Relaxed structures: I41/amd TiO2(112) on R-3m CdCN2(11-20)

2 cells of TiO2(112) on 2 of CdCN2(11-20), with [1-10] along [1-10-1]; the film is strained by +4.4% and −2.5% in the plane and −0.8% along its normal. The learned potential PET-MAD placed the film on the substrate, for up to three pairs of terminations. DFT then relaxed up to 6 Å on each side of the interface, with the rest of the substrate held and the rest of the film rigid, and the same atoms of each slab alone.

The interface (22 C, 22 Cd, 44 N, 64 O and 32 Ti atoms), relaxed in r2SCAN+rVV10:
184
Lattice="5.2726 0 0 0.5382 11.2854 0 0 0 50.4" pbc="T T F"
N 0.442 2.125 6.578
C 1.457 2.818 6.567
N 2.471 3.514 6.577
N 3.347 7.767 6.578
C 4.363 8.461 6.567
N 5.377 9.156 6.577
Cd 2.912 5.641 6.778
Cd 0.545 11.284 6.778
Cd 4.093 2.823 8.197
Cd 1.725 8.466 8.197
C 2.644 0.001 8.382
N 3.726 0.571 8.392
N 4.466 5.076 8.399
C 0.277 5.644 8.382
N 1.359 6.213 8.392
N 2.099 10.719 8.399
Cd 0.002 0.001 10.126
N 0.326 2.33 10.069
C 1.452 2.821 10.074
N 2.578 3.315 10.069
Cd 2.908 5.643 10.126
N 3.232 7.972 10.069
C 4.358 8.464 10.074
N 5.483 8.958 10.069
C 2.636 0 11.84
N 3.77 0.476 11.84
Cd 4.089 2.821 11.84
N 4.407 5.167 11.84
C 0.269 5.643 11.84
N 1.403 6.119 11.84
Cd 1.722 8.464 11.84
N 2.04 10.81 11.84
Cd 0 0 13.607
N 0.319 2.346 13.607
C 1.453 2.821 13.607
N 2.587 3.297 13.607
Cd 2.905 5.643 13.607
N 3.224 7.988 13.607
C 4.358 8.464 13.607
N 5.492 8.94 13.607
C 2.636 0 15.373
N 3.77 0.476 15.373
Cd 4.089 2.821 15.373
N 4.407 5.167 15.373
C 0.269 5.643 15.373
N 1.403 6.119 15.373
Cd 1.722 8.464 15.373
N 2.04 10.81 15.373
Cd 0 0 17.14
N 0.319 2.346 17.14
C 1.453 2.821 17.14
N 2.587 3.297 17.14
Cd 2.905 5.643 17.14
N 3.224 7.988 17.14
C 4.358 8.464 17.14
N 5.492 8.94 17.14
C 2.636 0 18.906
N 3.77 0.476 18.906
Cd 4.089 2.821 18.906
N 4.407 5.167 18.906
C 0.269 5.643 18.906
N 1.403 6.119 18.906
Cd 1.722 8.464 18.906
N 2.04 10.81 18.906
N 5.355 8.898 20.471
N 0.379 2.373 20.582
C 4.253 8.417 20.638
Cd 5.768 11.238 20.62
C 1.489 2.878 20.66
N 2.613 3.383 20.744
Cd 2.9 5.659 20.68
N 3.12 7.928 20.805
N 3.618 0.656 22.225
C 2.546 0.064 22.258
N 2.024 10.736 22.292
Cd 4.198 2.832 22.428
N 4.386 5.131 22.563
Cd 1.672 8.424 22.562
C 5.518 5.598 22.651
N 1.379 6.072 22.699
N 5.031 9.191 23.376
N 0.708 2.077 23.696
Cd 5.656 11.279 23.907
C 4.059 8.841 24.015
Cd 2.809 5.366 24.245
C 1.615 2.616 24.271
N 3.063 8.539 24.684
N 2.589 3.182 24.817
O 3.874 0.77 25.621
O 3.839 6.333 25.817
O 5.011 3.707 25.876
O 5.329 9.311 26.14
Ti 3.734 2.523 26.513
Ti 3.888 8.156 26.626
Ti 4.799 5.189 26.946
Ti 4.946 10.866 26.996
O 3.476 10.006 27.552
O 4.745 1.538 27.748
O 5.066 7.139 27.706
O 3.567 4.21 27.76
O 2.138 2.234 27.922
O 1.057 5.053 28.046
O 2.456 7.877 28
O 1.051 10.666 28.291
Ti 0.872 1.207 28.965
Ti 1.159 6.817 28.977
Ti 2.207 3.869 29.067
Ti 2.42 9.564 29.099
O 2.194 0.12 29.885
O 2.421 5.725 29.921
O 0.878 2.904 29.982
O 1.169 8.507 30.021
O 4.824 0.867 30.422
O 3.505 3.608 30.434
O 5.069 6.493 30.377
O 3.802 9.271 30.386
Ti 4.813 2.561 31.35
Ti 3.686 5.453 31.315
Ti 5.083 8.203 31.35
Ti 3.955 11.096 31.315
O 4.976 4.382 32.238
O 5.245 10.025 32.238
O 3.456 1.511 32.312
O 3.725 7.153 32.312
O 0.819 2.274 32.746
O 2.339 5.146 32.671
O 1.088 7.917 32.746
O 2.609 10.788 32.671
Ti 0.985 4.097 33.63
Ti 1.254 9.74 33.63
Ti 2.112 1.204 33.664
Ti 2.382 6.847 33.664
O 0.755 0.154 34.627
O 2.275 3.026 34.552
O 1.024 5.797 34.627
O 2.544 8.668 34.552
O 4.911 3.789 34.986
O 5.18 9.432 34.986
O 3.39 0.918 35.061
O 3.659 6.56 35.061
Ti 3.557 2.741 35.944
Ti 3.826 8.383 35.944
Ti 4.953 5.491 35.979
Ti 5.222 11.133 35.979
O 4.846 1.669 36.867
O 3.595 4.441 36.942
O 5.115 7.312 36.867
O 3.865 10.083 36.942
O 2.21 2.433 37.3
O 2.479 8.075 37.3
O 0.959 5.204 37.375
O 1.228 10.847 37.375
Ti 0.856 1.384 38.259
Ti 2.252 4.134 38.294
Ti 1.125 7.027 38.259
Ti 2.521 9.777 38.294
O 2.175 0.307 39.164
O 0.865 3.078 39.238
O 2.444 5.95 39.164
O 1.134 8.721 39.238
O 4.804 1.039 39.604
O 5.074 6.682 39.604
O 3.507 3.815 39.684
O 3.776 9.458 39.684
Ti 3.524 -0.001 40.547
Ti 3.793 5.642 40.547
Ti 4.745 2.756 40.585
Ti 5.014 8.398 40.585
O 5.039 4.533 41.505
O 5.309 10.175 41.505
O 3.426 1.663 41.557
O 3.695 7.305 41.557
O 0.727 2.337 41.941
O 2.472 5.199 41.867
O 0.996 7.98 41.941
O 2.741 10.841 41.867
Ti 1.252 4.312 42.811
Ti 1.522 9.955 42.811
Ti 1.923 1.442 42.876
Ti 2.192 7.085 42.876
O 0.855 0.173 43.817
O 2.208 2.995 43.787
O 1.124 5.816 43.817
O 2.477 8.638 43.787

The strained slab of I41/amd TiO2(112) alone (64 O and 32 Ti atoms), relaxed in r2SCAN+rVV10:
96
Lattice="5.2726 0 0 0.5382 11.2854 0 0 0 32" pbc="T T F"
O 3.42 0.896 7.013
O 4.741 3.717 6.98
O 3.687 6.539 7.014
O 5.01 9.359 6.98
Ti 3.673 2.456 7.918
Ti 3.942 8.098 7.918
Ti 4.645 5.226 7.976
Ti 4.915 10.868 7.976
O 4.856 1.581 8.886
O 5.127 7.223 8.883
O 3.442 4.357 8.954
O 3.71 9.999 8.953
O 2.169 2.251 9.224
O 2.439 7.893 9.225
O 0.871 5.03 9.273
O 1.14 10.673 9.272
Ti 0.855 1.139 10.212
Ti 1.124 6.782 10.212
Ti 2.111 3.899 10.255
Ti 2.38 9.541 10.255
O 2.096 0.092 11.129
O 2.364 5.735 11.13
O 0.822 2.87 11.201
O 1.09 8.513 11.2
O 4.745 0.833 11.562
O 3.448 3.606 11.634
O 5.013 6.476 11.561
O 3.717 9.249 11.634
Ti 4.765 2.535 12.547
Ti 3.637 5.427 12.512
Ti 5.034 8.177 12.547
Ti 3.907 11.07 12.512
O 4.927 4.356 13.435
O 5.196 9.999 13.435
O 3.407 1.485 13.51
O 3.676 7.127 13.51
O 0.77 2.248 13.943
O 2.291 5.12 13.868
O 1.039 7.891 13.943
O 2.56 10.762 13.868
Ti 0.937 4.071 14.827
Ti 1.206 9.714 14.827
Ti 2.064 1.178 14.862
Ti 2.333 6.821 14.862
O 2.226 2.999 15.75
O 2.495 8.642 15.75
O 0.706 0.128 15.824
O 0.975 5.771 15.824
O 4.862 3.763 16.183
O 5.132 9.406 16.183
O 3.342 0.892 16.258
O 3.611 6.534 16.258
Ti 3.508 2.715 17.142
Ti 3.777 8.357 17.142
Ti 4.905 5.465 17.177
Ti 5.174 11.107 17.177
O 4.798 1.643 18.064
O 3.547 4.415 18.139
O 5.067 7.286 18.064
O 3.816 10.057 18.139
O 2.162 2.407 18.498
O 2.431 8.05 18.498
O 0.91 5.178 18.573
O 1.179 10.821 18.573
Ti 0.807 1.358 19.456
Ti 2.204 4.108 19.491
Ti 1.076 7.001 19.456
Ti 2.473 9.751 19.491
O 2.126 0.281 20.361
O 0.817 3.052 20.436
O 2.395 5.924 20.361
O 1.086 8.695 20.436
O 4.756 1.013 20.801
O 5.025 6.656 20.801
O 3.458 3.789 20.881
O 3.728 9.432 20.881
Ti 3.744 5.616 21.745
Ti 4.013 11.259 21.745
Ti 4.697 2.73 21.783
Ti 4.966 8.372 21.783
O 4.991 4.507 22.703
O 5.26 10.149 22.703
O 3.377 1.637 22.754
O 3.646 7.279 22.754
O 0.678 2.311 23.139
O 2.424 5.173 23.064
O 0.947 7.954 23.139
O 2.693 10.815 23.064
Ti 1.204 4.286 24.009
Ti 1.473 9.929 24.009
Ti 1.875 1.416 24.073
Ti 2.144 7.059 24.073
O 0.806 0.147 25.015
O 2.159 2.969 24.985
O 1.075 5.79 25.015
O 2.428 8.612 24.985
